Relaxed structures from a DFT study of one Nb atom on free-standing graphene with a 21.8° tilt boundary of pentagons and heptagons

They can include metastable forms and reference structures, such as a clean host or a free molecule. Learned potentials proposed many of the starting structures, and made any amorphous part.

A slab (C96Nb, net moment 3 μB), relaxed in r2SCAN+rVV10:
97
Lattice="13.051 0 0 0 19.346 0 0 0 14" pbc="T T F"
C 11.601 0.723 6.16
C 11.602 18.622 6.165
C 1.518 -0.001 6.267
C 2.923 0 6.339
C 9.393 0 6.272
C 10.229 1.11 6.253
C 0.956 1.386 6.322
C 12.606 1.719 6.297
C 12.606 17.626 6.308
C 0.956 17.959 6.332
C 10.229 18.235 6.26
C 8.004 0 6.41
C 5.1 0.722 6.431
C 3.751 1.104 6.385
C 9.77 2.373 6.409
C 9.77 16.973 6.423
C 3.751 18.242 6.394
C 5.1 18.625 6.437
C 7.468 1.384 6.474
C 6.076 1.715 6.493
C 3.26 2.385 6.454
C 1.864 2.544 6.457
C 8.36 2.52 6.492
C 5.608 3.088 6.546
C 12.123 3.101 6.467
C 4.213 3.416 6.541
C 10.737 3.414 6.495
C 1.39 3.87 6.544
C 10.737 15.932 6.514
C 12.123 16.245 6.484
C 1.864 16.803 6.473
C 8.36 16.826 6.507
C 3.26 16.961 6.471
C 6.076 17.631 6.504
C 7.468 17.962 6.482
C 7.907 3.867 6.585
C 6.524 4.161 6.609
C 13.046 4.165 6.557
C 3.74 4.739 6.621
C 10.266 4.737 6.608
C 2.322 4.942 6.623
C 8.843 4.939 6.637
C 12.586 5.513 6.648
C 2.322 14.404 6.644
C 3.74 14.607 6.643
C 10.266 14.61 6.628
C 6.524 15.186 6.629
C 13.046 15.182 6.576
C 1.39 15.476 6.563
C 7.907 15.479 6.603
C 4.213 15.93 6.561
C 5.608 16.259 6.564
C 6.061 5.516 6.679
C 4.678 5.81 6.691
C 11.203 5.806 6.671
C 1.847 6.266 6.711
C 8.374 6.262 6.722
C 0.455 6.593 6.719
C 6.978 6.591 6.737
C 10.745 7.156 6.75
C 0.455 12.754 6.736
C 1.847 13.08 6.73
C 8.374 13.085 6.74
C 4.678 13.537 6.71
C 11.203 13.54 6.689
C 6.061 13.831 6.699
C 12.586 13.834 6.667
C 8.843 14.407 6.656
C 4.218 7.154 6.76
C 2.803 7.298 6.782
C 9.331 7.298 6.78
C 6.504 7.962 6.793
C 13.033 7.961 6.781
C 5.113 8.287 6.796
C 11.638 8.289 6.783
C 0.967 8.954 6.841
C 7.491 8.958 6.845
C 4.557 9.673 6.833
C 11.086 9.673 6.82
C 0.967 10.392 6.846
C 7.491 10.388 6.85
C 5.113 11.059 6.804
C 11.638 11.057 6.791
C 6.504 11.385 6.804
C 13.033 11.385 6.791
C 2.804 12.048 6.797
C 9.331 12.048 6.794
C 4.218 12.192 6.775
C 10.745 12.191 6.764
C 6.978 12.755 6.754
C 2.319 8.568 6.855
C 8.847 8.569 6.851
C 3.172 9.673 6.873
C 9.698 9.673 6.863
C 2.319 10.778 6.863
C 8.847 10.777 6.858
Nb 12.933 0.005 7.84

A slab (C96Nb, net moment 3 μB), relaxed in r2SCAN+rVV10:
97
Lattice="13.051 0 0 0 19.346 0 0 0 14" pbc="T T F"
C 2.901 0.018 6.07
C 3.755 18.248 6.077
C 3.757 1.121 6.235
C 3.264 16.956 6.248
C 5.114 18.639 6.232
C 1.481 0.021 6.26
C 5.107 0.725 6.284
C 1.84 16.806 6.277
C 0.932 17.968 6.304
C 8.032 0.005 6.41
C 9.416 0.004 6.393
C 11.623 0.726 6.382
C 10.275 1.11 6.396
C 0.944 1.419 6.373
C 7.48 1.393 6.443
C 6.094 1.722 6.419
C 12.607 1.727 6.415
C 3.266 2.388 6.387
C 1.845 2.534 6.425
C 1.379 15.459 6.435
C 4.23 15.924 6.391
C 5.616 16.261 6.405
C 6.09 17.638 6.354
C 12.581 17.628 6.405
C 7.477 17.965 6.42
C 10.262 18.243 6.401
C 11.617 18.627 6.388
C 9.789 2.383 6.464
C 8.376 2.525 6.491
C 5.617 3.086 6.498
C 12.135 3.097 6.492
C 4.218 3.413 6.503
C 10.742 3.419 6.518
C 1.388 3.877 6.53
C 2.323 14.402 6.505
C 3.752 14.607 6.493
C 6.532 15.184 6.502
C 13.05 15.177 6.491
C 7.912 15.479 6.512
C 10.736 15.934 6.493
C 12.125 16.261 6.463
C 8.369 16.828 6.464
C 9.78 16.972 6.453
C 7.916 3.871 6.561
C 0.002 4.17 6.553
C 6.532 4.163 6.576
C 3.747 4.74 6.6
C 10.271 4.744 6.598
C 2.326 4.944 6.604
C 8.851 4.944 6.615
C 6.067 5.516 6.646
C 12.59 5.521 6.629
C 11.207 5.813 6.647
C 0.457 12.754 6.631
C 6.984 12.756 6.647
C 1.851 13.08 6.61
C 8.376 13.083 6.641
C 4.685 13.538 6.579
C 11.204 13.538 6.606
C 6.067 13.832 6.574
C 12.588 13.83 6.575
C 8.848 14.408 6.57
C 10.268 14.608 6.559
C 4.682 5.808 6.66
C 1.853 6.268 6.682
C 8.378 6.266 6.686
C 0.457 6.595 6.686
C 6.983 6.592 6.696
C 4.223 7.156 6.718
C 10.748 7.159 6.708
C 2.809 7.3 6.741
C 9.334 7.301 6.735
C 6.51 7.964 6.738
C 13.035 7.966 6.731
C 5.116 8.29 6.737
C 11.641 8.292 6.729
C 11.086 9.676 6.75
C 5.117 11.059 6.707
C 11.64 11.058 6.708
C 6.51 11.385 6.707
C 13.034 11.384 6.7
C 2.811 12.048 6.686
C 9.333 12.049 6.702
C 4.224 12.192 6.661
C 10.747 12.192 6.675
C 2.324 8.571 6.796
C 8.849 8.571 6.79
C 0.971 8.958 6.778
C 7.495 8.957 6.778
C 3.176 9.675 6.795
C 4.562 9.674 6.754
C 9.7 9.675 6.79
C 0.971 10.394 6.762
C 7.496 10.393 6.766
C 2.324 10.78 6.769
C 8.848 10.78 6.773
Nb 2.439 18.258 7.93

A slab (C96Nb), relaxed in r2SCAN+rVV10:
97
Lattice="13.051 0 0 0 19.346 0 0 0 14" pbc="T T F"
C 9.407 0.008 6.14
C 12.116 16.264 6.123
C 1.863 16.816 6.125
C 9.769 16.972 6.141
C 12.588 17.641 6.07
C 3.749 18.246 6.147
C 10.254 18.248 6.097
C 11.604 18.644 6.103
C 1.509 0.034 6.191
C 2.891 0.015 6.166
C 8.019 0.007 6.195
C 5.094 0.727 6.212
C 11.616 0.726 6.164
C 3.741 1.113 6.208
C 10.26 1.111 6.18
C 0.95 1.396 6.242
C 12.604 1.718 6.24
C 1.401 15.465 6.185
C 4.224 15.931 6.216
C 10.714 15.93 6.185
C 5.612 16.26 6.228
C 8.36 16.828 6.197
C 3.28 16.969 6.16
C 6.081 17.637 6.201
C 0.949 17.98 6.183
C 7.468 17.965 6.2
C 5.094 18.631 6.177
C 7.472 1.387 6.262
C 6.076 1.714 6.274
C 3.254 2.385 6.286
C 9.778 2.379 6.277
C 1.845 2.531 6.299
C 8.364 2.52 6.307
C 5.604 3.087 6.341
C 12.131 3.084 6.32
C 10.736 3.412 6.342
C 2.339 14.388 6.298
C 8.844 14.405 6.32
C 3.748 14.6 6.29
C 10.258 14.607 6.295
C 6.528 15.182 6.284
C 13.048 15.171 6.266
C 7.907 15.478 6.264
C 4.211 3.416 6.353
C 1.384 3.873 6.374
C 7.907 3.867 6.384
C 6.522 4.161 6.401
C 13.049 4.162 6.387
C 3.74 4.74 6.428
C 10.265 4.734 6.425
C 2.319 4.941 6.436
C 8.842 4.935 6.44
C 0.449 12.744 6.43
C 6.981 12.753 6.428
C 1.853 13.073 6.407
C 8.372 13.079 6.413
C 4.683 13.531 6.368
C 11.202 13.528 6.375
C 6.064 13.827 6.357
C 12.577 13.808 6.366
C 6.059 5.513 6.465
C 12.585 5.512 6.459
C 4.676 5.807 6.479
C 11.2 5.804 6.476
C 1.846 6.263 6.509
C 8.371 6.26 6.51
C 0.452 6.589 6.515
C 6.977 6.589 6.516
C 4.216 7.154 6.536
C 10.741 7.151 6.534
C 5.112 11.054 6.507
C 11.635 11.051 6.512
C 6.504 11.379 6.501
C 13.027 11.377 6.507
C 2.805 12.043 6.488
C 9.328 12.044 6.487
C 4.22 12.186 6.456
C 10.742 12.184 6.46
C 2.803 7.296 6.565
C 9.327 7.294 6.561
C 6.505 7.961 6.553
C 13.03 7.959 6.557
C 5.109 8.288 6.551
C 11.633 8.285 6.552
C 2.317 8.566 6.622
C 8.843 8.565 6.612
C 0.964 8.951 6.603
C 7.489 8.951 6.594
C 3.169 9.669 6.616
C 4.556 9.668 6.567
C 9.694 9.669 6.606
C 11.08 9.667 6.566
C 0.967 10.387 6.581
C 7.49 10.389 6.571
C 2.316 10.774 6.586
C 8.842 10.775 6.576
Nb 0.459 16.655 7.93

A slab (C96Nb, net moment 1 μB), relaxed in r2SCAN+rVV10:
97
Lattice="13.051 0 0 0 19.346 0 0 0 14" pbc="T T F"
C 11.602 0.723 6.159
C 11.602 18.622 6.159
C 1.518 0 6.274
C 9.393 0 6.271
C 10.229 1.11 6.253
C 0.957 1.386 6.329
C 12.606 1.719 6.301
C 12.606 17.627 6.303
C 0.957 17.959 6.329
C 10.229 18.235 6.254
C 2.923 0 6.354
C 8.005 0 6.411
C 5.1 0.721 6.445
C 3.751 1.104 6.402
C 9.77 2.373 6.412
C 9.77 16.972 6.415
C 3.751 18.242 6.403
C 5.1 18.624 6.445
C 7.468 1.383 6.479
C 6.076 1.715 6.503
C 3.26 2.385 6.467
C 1.864 2.543 6.465
C 8.36 2.519 6.497
C 12.124 3.1 6.47
C 10.737 3.413 6.498
C 1.391 3.87 6.548
C 10.737 15.932 6.502
C 12.124 16.245 6.473
C 1.864 16.802 6.467
C 8.36 16.826 6.5
C 3.26 16.961 6.468
C 6.076 17.631 6.505
C 7.468 17.962 6.48
C 5.608 3.087 6.556
C 4.213 3.416 6.551
C 7.907 3.866 6.589
C 6.524 4.16 6.615
C 13.046 4.164 6.559
C 3.74 4.739 6.625
C 10.266 4.736 6.609
C 2.323 4.942 6.625
C 8.843 4.939 6.637
C 12.586 5.513 6.646
C 12.586 13.833 6.649
C 2.323 14.403 6.628
C 8.843 14.407 6.641
C 3.74 14.607 6.628
C 10.266 14.609 6.612
C 6.524 15.185 6.617
C 13.046 15.181 6.562
C 1.391 15.476 6.551
C 7.907 15.479 6.592
C 4.213 15.93 6.553
C 5.608 16.259 6.558
C 6.061 5.515 6.68
C 4.678 5.809 6.69
C 11.203 5.806 6.668
C 1.847 6.266 6.707
C 8.374 6.261 6.718
C 0.455 6.592 6.713
C 6.978 6.591 6.732
C 10.745 7.155 6.741
C 10.745 12.19 6.744
C 0.455 12.753 6.715
C 6.978 12.755 6.735
C 1.847 13.079 6.709
C 8.374 13.084 6.721
C 4.678 13.536 6.692
C 11.203 13.54 6.671
C 6.061 13.83 6.682
C 4.219 7.154 6.752
C 2.804 7.298 6.773
C 9.331 7.298 6.771
C 6.505 7.961 6.782
C 13.033 7.96 6.769
C 5.113 8.287 6.784
C 11.638 8.288 6.77
C 2.319 8.568 6.838
C 8.847 8.568 6.835
C 0.967 8.954 6.824
C 7.492 8.957 6.828
C 4.557 9.673 6.814
C 9.698 9.673 6.843
C 11.086 9.673 6.802
C 0.967 10.392 6.824
C 7.492 10.388 6.829
C 2.319 10.777 6.839
C 8.847 10.777 6.836
C 5.113 11.059 6.785
C 11.638 11.057 6.771
C 6.505 11.384 6.784
C 13.033 11.385 6.77
C 2.804 12.048 6.775
C 9.331 12.048 6.773
C 4.219 12.192 6.754
C 3.173 9.673 6.852
Nb 12.928 0 7.841
